Relaxed structures from a DFT study of these cases:
- bis(ethylbenzene)molybdenum adsorbed on a full inhibitor layer of 3-hexyne (bound by hexyne → C6H9* + ½ H2; 3.4 per nm²) on bare W(110)
- the reaction Mo(PhEt)2 → C16H19Mo* + H* (by C-H scission; Mo(PhEt)2 = bis(ethylbenzene)molybdenum) at a full inhibitor layer of 3-hexyne (bound by hexyne → C6H9* + ½ H2; 3.4 per nm²) on bare W(110)
- bis(ethylbenzene)molybdenum adsorbed on a full inhibitor layer of 3-hexyne (bound by hexyne → C6H9* + ½ H2; 3.4 per nm²), less one molecule per cell, on bare W(110)
- the reaction Mo(PhEt)2 → C16H19Mo* + H* (by C-H scission; Mo(PhEt)2 = bis(ethylbenzene)molybdenum) at a full inhibitor layer of 3-hexyne (bound by hexyne → C6H9* + ½ H2; 3.4 per nm²), less one molecule per cell, on bare W(110)

They can include metastable forms and reference structures, such as a clean host or a free molecule. Learned potentials proposed many of the starting structures, and made any amorphous part.

A slab (C40H56MoW84), relaxed in r2SCAN+rVV10 with the first 42 atoms held:
181
Lattice="12.9382 0 0 -5.9863 11.47 0 0 0 30" pbc="T T F"
W 3.862 0.273 6
W 11.586 0.819 6
W 6.373 1.365 6
W 1.159 1.912 6
W 8.883 2.458 6
W 3.669 3.004 6
W -1.545 3.55 6
W 6.179 4.096 6
W 0.965 4.643 6
W 8.69 5.189 6
W 3.476 5.735 6
W -1.738 6.281 6
W 5.986 6.827 6
W 0.772 7.374 6
W 8.497 7.92 6
W 3.283 8.466 6
W -1.931 9.012 6
W 5.793 9.558 6
W 0.579 10.104 6
W -4.635 10.651 6
W 3.09 11.197 6
W 0 0 8.235
W 7.724 0.546 8.235
W 2.51 1.092 8.235
W 10.235 1.639 8.235
W 5.021 2.185 8.235
W -0.193 2.731 8.235
W 7.531 3.277 8.235
W 2.317 3.823 8.235
W 10.042 4.37 8.235
W 4.828 4.916 8.235
W -0.386 5.462 8.235
W 7.338 6.008 8.235
W 2.124 6.554 8.235
W -3.09 7.101 8.235
W 4.635 7.647 8.235
W -0.579 8.193 8.235
W 7.145 8.739 8.235
W 1.931 9.285 8.235
W -3.283 9.832 8.235
W 4.441 10.378 8.235
W -0.772 10.924 8.235
W 6.378 1.382 10.441
W 3.676 3.023 10.439
W 8.501 7.913 10.43
W 3.864 0.291 10.47
W 11.567 0.8 10.49
W 1.16 1.912 10.481
W 8.896 2.448 10.466
W -1.532 3.562 10.495
W 6.173 4.092 10.48
W 0.974 4.654 10.486
W 8.692 5.18 10.487
W 3.469 5.745 10.467
W -1.751 6.276 10.471
W 5.987 6.822 10.492
W 0.759 7.372 10.496
W 3.304 8.469 10.508
W -1.938 9.005 10.47
W 5.805 9.562 10.476
W 0.571 10.121 10.457
W -4.63 10.634 10.453
W 3.08 11.188 10.479
W 7.721 0.539 12.624
W 2.533 1.077 12.614
W 2.326 3.827 12.632
W -0.567 8.248 12.628
W 7.149 8.711 12.633
W -3.262 9.837 12.609
W -0.758 10.931 12.612
W 0.065 0.023 12.702
W 10.211 1.671 12.668
W 5.004 2.151 12.686
W -0.204 2.72 12.667
W 7.537 3.288 12.666
W 9.997 4.359 12.675
W 4.837 4.921 12.67
W -0.428 5.487 12.741
W 7.334 5.992 12.669
W -3.089 7.039 12.666
W 4.65 7.66 12.707
W 1.878 9.284 12.743
W 2.157 6.58 12.765
W 4.451 10.375 12.78
H -2.283 8.477 13.643
C 6.242 10.134 14.14
C 9.397 0.407 14.245
C 5.805 3.464 14.155
C 0.69 3.944 14.176
C 6.56 4.671 14.247
C 1.267 5.24 14.177
C 2.671 10.66 14.18
C 5.539 8.899 14.282
C -2.306 5.814 14.496
H 10.251 4.77 14.746
H -1.189 5.726 14.685
C 5.232 2.365 14.917
C 6.898 11.167 14.916
H -0.074 2.144 15.033
C 1.848 6.254 15.019
C 1.989 9.639 14.952
H 5.967 1.683 15.337
H 12.194 0.377 15.411
H 10.509 1.817 15.43
C 0.425 3.065 15.385
H 3.319 3.235 15.353
H 1.135 7.004 15.359
H 2.624 8.871 15.384
H -4.279 10.003 15.372
H 0.239 10.832 15.386
H 7.237 6.24 15.532
C 9.745 1.041 15.585
H 8.098 2.431 15.647
H 8.119 4.743 15.647
C 7.108 5.155 15.582
H 3.729 5.395 15.603
H -2.352 7.715 15.558
H 1.396 2.71 15.745
C -2.75 6.71 15.707
H 9.105 6.805 15.699
H 4.95 7.349 15.653
C 5.501 8.292 15.683
C 4.021 2.528 15.798
H 0.08 9.14 15.836
C 0.786 9.976 15.801
C -4.846 10.85 15.78
H 1.826 0.23 15.853
H 3.509 1.567 15.907
H 6.541 8.022 15.911
C 2.868 5.886 16.061
H 10.201 0.278 16.224
H -1.407 3.836 16.22
C 8.555 1.673 16.29
H 7.793 0.929 16.528
C -0.377 3.655 16.52
H 3.218 6.773 16.595
H 3.962 9.497 16.658
H 4.268 2.892 16.805
C 6.347 4.792 16.85
H 2.455 5.197 16.813
H 5.325 5.168 16.837
C 4.99 9.172 16.818
H 1.063 10.221 16.838
H -5.152 10.599 16.804
H 0.046 4.6 16.861
H 5.61 10.062 16.932
H 6.309 3.71 16.984
C -2.275 6.231 17.059
H -0.614 7.621 17.118
H 8.871 2.152 17.221
H -2.63 10.213 17.344
H -0.397 2.966 17.369
H 9.1 4.753 17.368
C -1.118 6.816 17.64
H 6.857 5.224 17.716
H 8.242 8.9 17.733
C 9.993 5.206 17.78
H 5.027 8.617 17.76
H 3.507 1.059 18.281
C -2.457 10.359 18.414
H -1.375 10.302 18.569
H 1.941 0.348 18.681
C -4.309 8.631 18.708
C 3.017 0.265 18.845
C -0.626 6.381 18.897
C -2.454 4.759 19.034
H 7.076 7.162 19.078
Mo -2.798 7.001 19.152
C -3.126 9.258 19.188
H 0.252 6.85 19.325
C 7.97 7.634 19.469
H 9.958 3.978 19.571
C -1.292 5.344 19.593
H 3.206 0.433 19.908
C -2.619 8.856 20.452
H -0.928 5.015 20.558
C 8.495 7.234 20.72
H -1.707 9.311 20.824
C -3.262 7.845 21.211
H 8.006 6.455 21.292
H -2.845 7.534 22.161

A slab (C40H56MoW84), relaxed in r2SCAN+rVV10 with the first 42 atoms held:
181
Lattice="12.9382 0 0 -5.9863 11.47 0 0 0 30" pbc="T T F"
W 3.862 0.273 6
W 11.586 0.819 6
W 6.373 1.365 6
W 1.159 1.912 6
W 8.883 2.458 6
W 3.669 3.004 6
W -1.545 3.55 6
W 6.179 4.096 6
W 0.965 4.643 6
W 8.69 5.189 6
W 3.476 5.735 6
W -1.738 6.281 6
W 5.986 6.827 6
W 0.772 7.374 6
W 8.497 7.92 6
W 3.283 8.466 6
W -1.931 9.012 6
W 5.793 9.558 6
W 0.579 10.104 6
W -4.635 10.651 6
W 3.09 11.197 6
W 0 0 8.235
W 7.724 0.546 8.235
W 2.51 1.092 8.235
W 10.235 1.639 8.235
W 5.021 2.185 8.235
W -0.193 2.731 8.235
W 7.531 3.277 8.235
W 2.317 3.823 8.235
W 10.042 4.37 8.235
W 4.828 4.916 8.235
W -0.386 5.462 8.235
W 7.338 6.008 8.235
W 2.124 6.554 8.235
W -3.09 7.101 8.235
W 4.635 7.647 8.235
W -0.579 8.193 8.235
W 7.145 8.739 8.235
W 1.931 9.285 8.235
W -3.283 9.832 8.235
W 4.441 10.378 8.235
W -0.772 10.924 8.235
W 6.376 1.382 10.442
W 3.672 3.021 10.449
W 8.5 7.916 10.428
W 3.863 0.292 10.472
W 11.567 0.801 10.491
W 1.159 1.912 10.49
W 8.895 2.447 10.46
W -1.529 3.563 10.49
W 6.171 4.091 10.481
W 0.979 4.65 10.484
W 8.691 5.181 10.48
W 3.471 5.74 10.468
W -1.751 6.28 10.46
W 5.986 6.823 10.491
W 0.761 7.372 10.495
W 3.305 8.469 10.507
W -1.939 9.008 10.471
W 5.805 9.565 10.478
W 0.571 10.121 10.455
W -4.631 10.638 10.461
W 3.08 11.186 10.479
W 7.72 0.537 12.625
W 2.534 1.078 12.632
W -0.568 8.257 12.631
W 7.149 8.711 12.63
W -3.258 9.835 12.614
W -0.759 10.931 12.612
W 0.078 0.021 12.72
W 10.207 1.666 12.664
W 5.006 2.151 12.693
W -0.217 2.722 12.672
W 7.538 3.286 12.658
W 2.315 3.819 12.658
W 9.997 4.348 12.651
W 4.835 4.92 12.674
W -0.423 5.505 12.714
W 7.335 5.996 12.663
W -3.093 7.042 12.659
W 4.652 7.661 12.706
W 1.881 9.281 12.738
W 2.165 6.575 12.757
W 4.459 10.379 12.786
H -2.297 8.464 13.666
C 5.825 3.464 14.155
C 0.614 3.991 14.179
C 6.57 4.676 14.235
C 1.277 5.247 14.175
C 6.229 10.145 14.152
C 2.665 10.657 14.177
C 9.395 0.403 14.25
C 5.555 8.892 14.284
C -2.27 5.785 14.409
H 10.322 4.713 14.648
H -1.133 5.728 14.564
C 5.27 2.362 14.923
C 1.998 9.625 14.948
C 6.975 11.102 14.947
H -0.669 2.481 14.971
C 1.84 6.283 15.003
H 6.014 1.678 15.322
H 1.125 7.042 15.313
H -4.327 9.739 15.279
H 3.339 3.186 15.385
C -0.04 3.313 15.365
H 2.647 8.864 15.37
H 0.217 10.768 15.401
H 12.355 0.37 15.473
H 10.479 1.798 15.485
H 7.325 6.248 15.469
C 9.733 1.005 15.608
H 8.14 4.717 15.622
C 7.148 5.17 15.554
H 3.689 5.389 15.636
H 5.024 7.313 15.643
H -2.205 7.573 15.639
H 8.083 2.388 15.723
C -2.619 6.566 15.718
C 5.542 8.273 15.68
C 4.075 2.51 15.821
H -0.758 4.005 15.815
H 9.239 6.672 15.804
C 0.796 9.932 15.811
C -4.797 10.601 15.771
H 3.593 1.537 15.948
H 6.59 8.036 15.904
H 0.116 9.074 15.865
H -4.022 11.359 15.906
H 1.491 1.947 16.019
C 2.861 5.962 16.058
H 10.201 0.228 16.221
C 8.529 1.594 16.329
C 0.854 2.721 16.439
H 7.765 0.839 16.512
H 3.26 6.876 16.503
H 3.963 9.41 16.676
H 4.327 2.888 16.822
C 6.381 4.876 16.835
H 5.37 5.281 16.814
C 5.005 9.128 16.823
H 1.083 10.19 16.841
H -5.116 10.28 16.774
H 1.486 3.483 16.896
H 2.428 5.37 16.876
C -2.049 5.907 16.945
H 5.587 10.044 16.931
H 6.312 3.801 17.006
H -0.271 7.148 16.965
H 0.236 2.275 17.223
H -2.543 9.643 17.241
H 8.828 2.019 17.291
H 9.247 4.514 17.254
C -0.787 6.327 17.448
C 10.216 4.843 17.609
H 6.909 5.322 17.683
H 5.077 8.572 17.762
H 3.698 0.523 18.058
H 8.457 8.349 18.072
H -1.087 9.813 18.208
C -2.179 9.832 18.256
C -0.217 5.719 18.595
C -2.652 11.21 18.725
H -3.743 11.262 18.744
C -2.157 4.232 18.757
H 0.733 6.072 18.977
C -3.9 8.094 18.953
Mo -2.304 6.484 19.117
C -2.654 8.741 19.172
H 10.244 3.441 19.267
C -0.905 4.672 19.253
H 7.613 6.615 19.661
H -2.289 11.423 19.733
C 8.562 7.103 19.848
H -0.482 4.217 20.14
C -1.895 8.371 20.316
H -0.936 8.849 20.489
C 9.332 6.743 20.98
C -2.362 7.378 21.213
H 8.974 5.98 21.66
H -1.763 7.098 22.07

A slab (C24H36W84), relaxed in r2SCAN+rVV10 with the first 42 atoms held:
144
Lattice="12.9382 0 0 -5.9863 11.47 0 0 0 25" pbc="T T F"
W 3.862 0.273 6
W 11.586 0.819 6
W 6.373 1.365 6
W 1.159 1.912 6
W 8.883 2.458 6
W 3.669 3.004 6
W -1.545 3.55 6
W 6.179 4.096 6
W 0.965 4.643 6
W 8.69 5.189 6
W 3.476 5.735 6
W -1.738 6.281 6
W 5.986 6.827 6
W 0.772 7.374 6
W 8.497 7.92 6
W 3.283 8.466 6
W -1.931 9.012 6
W 5.793 9.558 6
W 0.579 10.104 6
W -4.635 10.651 6
W 3.09 11.197 6
W 0 0 8.235
W 7.724 0.546 8.235
W 2.51 1.092 8.235
W 10.235 1.639 8.235
W 5.021 2.185 8.235
W -0.193 2.731 8.235
W 7.531 3.277 8.235
W 2.317 3.823 8.235
W 10.042 4.37 8.235
W 4.828 4.916 8.235
W -0.386 5.462 8.235
W 7.338 6.008 8.235
W 2.124 6.554 8.235
W -3.09 7.101 8.235
W 4.635 7.647 8.235
W -0.579 8.193 8.235
W 7.145 8.739 8.235
W 1.931 9.285 8.235
W -3.283 9.832 8.235
W 4.441 10.378 8.235
W -0.772 10.924 8.235
W 6.369 1.38 10.441
W -1.743 6.285 10.445
W 8.508 7.906 10.441
W 3.863 0.291 10.478
W 11.565 0.798 10.491
W 1.158 1.914 10.493
W 8.89 2.437 10.455
W 3.666 3.024 10.458
W -1.539 3.557 10.478
W 6.171 4.091 10.487
W 0.974 4.654 10.492
W 8.687 5.173 10.471
W 3.472 5.736 10.471
W 5.989 6.823 10.497
W 0.763 7.378 10.49
W 3.306 8.467 10.51
W -1.932 9.015 10.469
W 5.806 9.561 10.475
W 0.569 10.118 10.458
W -4.63 10.636 10.464
W 3.078 11.183 10.477
W 7.714 0.528 12.619
W 2.522 1.084 12.641
W 7.549 3.275 12.649
W 10.025 4.38 12.608
W -3.081 7.081 12.589
W -0.594 8.203 12.631
W 7.145 8.73 12.634
W -3.283 9.832 12.606
W -0.773 10.908 12.616
W 0.064 0.033 12.725
W 10.2 1.666 12.66
W 5.008 2.149 12.704
W -0.221 2.742 12.675
W 2.317 3.814 12.686
W 4.843 4.922 12.686
W -0.432 5.486 12.669
W 7.366 5.99 12.674
W 4.66 7.657 12.708
W 1.866 9.268 12.737
W 2.166 6.571 12.764
W 4.452 10.376 12.785
C 9.38 0.388 14.234
C 5.839 3.479 14.163
C 0.535 4.03 14.202
C 6.632 4.664 14.237
C 1.246 5.253 14.169
C 6.224 10.162 14.161
C 2.651 10.643 14.173
C 5.554 8.908 14.276
C 5.278 2.379 14.931
C 1.97 9.621 14.943
C 1.799 6.295 15.001
C 6.966 11.124 14.951
H -0.787 2.628 15.108
H 6.02 1.698 15.339
H 1.063 7.023 15.336
H -4.289 9.804 15.251
H 0.177 10.759 15.35
H 10.45 1.827 15.415
H 3.333 3.187 15.381
C -0.107 3.432 15.443
H 7.55 6.213 15.409
H 2.609 8.858 15.375
H 12.347 0.392 15.476
C 7.254 5.163 15.541
C 9.729 1.016 15.574
H 3.656 5.404 15.633
H 4.944 7.327 15.592
H 8.039 2.345 15.698
H 8.202 4.626 15.656
C 5.504 8.262 15.655
C 4.088 2.545 15.837
C 0.757 9.938 15.788
C -4.784 10.644 15.758
H -0.77 4.197 15.867
H 6.536 7.97 15.883
H 0.09 9.074 15.863
H -4.035 11.428 15.894
H 3.627 1.571 16.023
H 1.421 2.049 16.054
C 2.831 5.984 16.051
H 10.237 0.264 16.185
C 8.531 1.589 16.315
H 7.801 0.815 16.55
C 0.815 2.839 16.493
H 3.231 6.903 16.482
H 3.959 9.447 16.644
H 5.44 5.458 16.714
H 4.35 2.977 16.813
C 6.424 5.002 16.806
C 4.985 9.12 16.804
H 1.032 10.229 16.811
H -5.08 10.294 16.756
H 1.485 3.586 16.917
H 2.406 5.409 16.883
H 5.604 10.008 16.936
H 6.286 3.946 17.039
H 8.845 2.06 17.249
H 0.226 2.406 17.305
H 6.938 5.47 17.649
H 5.017 8.548 17.734
